Relaxed structures from a DFT study of a free-standing (010) film of 6 cation layers cut from monoclinic (P21/c) HfO2; with 1 HCl taken up on each face per 26 Å² cell

They can include metastable forms, forms that only their symmetry keeps from distorting, and reference structures, such as a clean host or a free molecule. Many lattices were held, and may come from another functional. Learned potentials proposed many of the starting structures, and made any amorphous part.

A film (2 Cl, 2 H, 12 Hf and 24 O atoms), relaxed in r2SCAN+rVV10:
40
Lattice="5.0868 0 0 0.8486 5.1799 0 0 0 30.6" pbc="T T F"
Cl 3.439 2.176 7.004
H 1.576 3.995 7.647
O 2.964 4.93 7.844
O 0.868 3.359 7.926
Hf 1.672 1.486 8.687
Hf 4.2 3.755 8.949
O 4.952 1.661 9.532
O 2.734 2.712 10.075
O 2.328 0.16 10.227
O 5.434 4.304 10.554
Hf 3.909 1.083 11.199
Hf 2.093 4.108 11.619
O 0.542 0.826 12.241
O 3.24 2.503 12.62
O 3.684 5.089 12.793
O 0.963 3.424 13.183
Hf 1.694 1.509 13.794
Hf 4.309 3.668 14.22
O 5.016 1.726 14.811
O 2.311 0.098 15.281
O 2.735 2.687 15.319
O 5.44 4.316 15.789
Hf 3.885 1.078 16.38
Hf 2.119 4.099 16.806
O 0.539 0.834 17.417
O 3.26 2.499 17.807
O 3.664 5.093 17.98
O 0.967 3.416 18.359
Hf 1.669 1.518 18.98
Hf 4.334 3.673 19.401
O 5.01 1.714 20.046
O 2.753 2.75 20.372
O 2.31 0.122 20.525
O 5.377 4.251 21.068
Hf 3.777 1.165 21.651
Hf 2.097 4.076 21.913
O 0.445 0.769 22.674
O 2.541 2.341 22.756
H 1.152 1.405 22.953
Cl 3.865 4.766 23.596

A film (2 Cl, 2 H, 12 Hf and 24 O atoms), relaxed in r2SCAN+rVV10:
40
Lattice="5.0868 0 0 0.8486 5.1799 0 0 0 30.6" pbc="T T F"
Cl 3.486 2.119 7.012
H 2.104 4.339 7.605
O 2.906 4.927 7.755
O 0.892 3.372 7.978
Hf 1.641 1.595 8.672
Hf 4.299 3.714 8.941
O 4.954 1.69 9.577
O 2.727 2.721 10.07
O 2.332 0.17 10.163
O 5.423 4.312 10.573
Hf 3.872 1.09 11.205
Hf 2.1 4.135 11.596
O 0.537 0.85 12.222
O 3.232 2.528 12.614
O 3.673 5.114 12.778
O 0.959 3.454 13.172
Hf 1.676 1.539 13.781
Hf 4.303 3.694 14.209
O 5.004 1.755 14.8
O 2.301 0.126 15.267
O 2.726 2.715 15.31
O 5.429 4.345 15.779
Hf 3.871 1.106 16.37
Hf 2.108 4.127 16.795
O 0.527 0.864 17.406
O 3.248 2.527 17.799
O 3.652 5.122 17.97
O 0.955 3.445 18.35
Hf 1.657 1.547 18.971
Hf 4.322 3.702 19.393
O 4.999 1.745 20.038
O 2.741 2.78 20.364
O 2.298 0.151 20.517
O 5.365 4.281 21.06
Hf 3.764 1.194 21.643
Hf 2.084 4.105 21.905
O 0.431 0.798 22.668
O 2.528 2.37 22.748
H 1.138 1.433 22.948
Cl 3.851 4.795 23.588

A film (2 Cl, 2 H, 12 Hf and 24 O atoms), relaxed in r2SCAN+rVV10:
40
Lattice="5.0868 0 0 0.8486 5.1799 0 0 0 30.8" pbc="T T F"
H 3.176 4.85 7.007
Cl 3.432 2.311 7.082
O 3.197 5.045 7.949
O 0.907 3.381 8.249
Hf 1.65 1.64 8.874
Hf 4.318 3.691 9.173
O 4.918 1.615 9.725
O 2.299 0.133 10.347
O 2.722 2.69 10.292
O 5.391 4.263 10.832
Hf 3.856 1.058 11.4
Hf 2.096 4.121 11.807
O 0.532 0.852 12.407
O 3.226 2.51 12.816
O 3.661 5.101 12.98
O 0.963 3.452 13.4
Hf 1.666 1.526 13.984
Hf 4.294 3.675 14.414
O 4.99 1.732 14.998
O 2.29 0.106 15.468
O 2.717 2.695 15.517
O 5.413 4.322 15.991
Hf 3.86 1.087 16.575
Hf 2.097 4.109 16.999
O 0.519 0.849 17.606
O 3.238 2.509 18.003
O 3.642 5.104 18.174
O 0.946 3.43 18.557
Hf 1.646 1.529 19.176
Hf 4.311 3.684 19.597
O 4.987 1.725 20.241
O 2.73 2.761 20.569
O 2.287 0.133 20.721
O 5.353 4.262 21.266
Hf 3.753 1.176 21.847
Hf 2.073 4.087 22.109
O 0.42 0.781 22.871
O 2.517 2.352 22.953
H 1.127 1.416 23.152
Cl 3.839 4.778 23.793
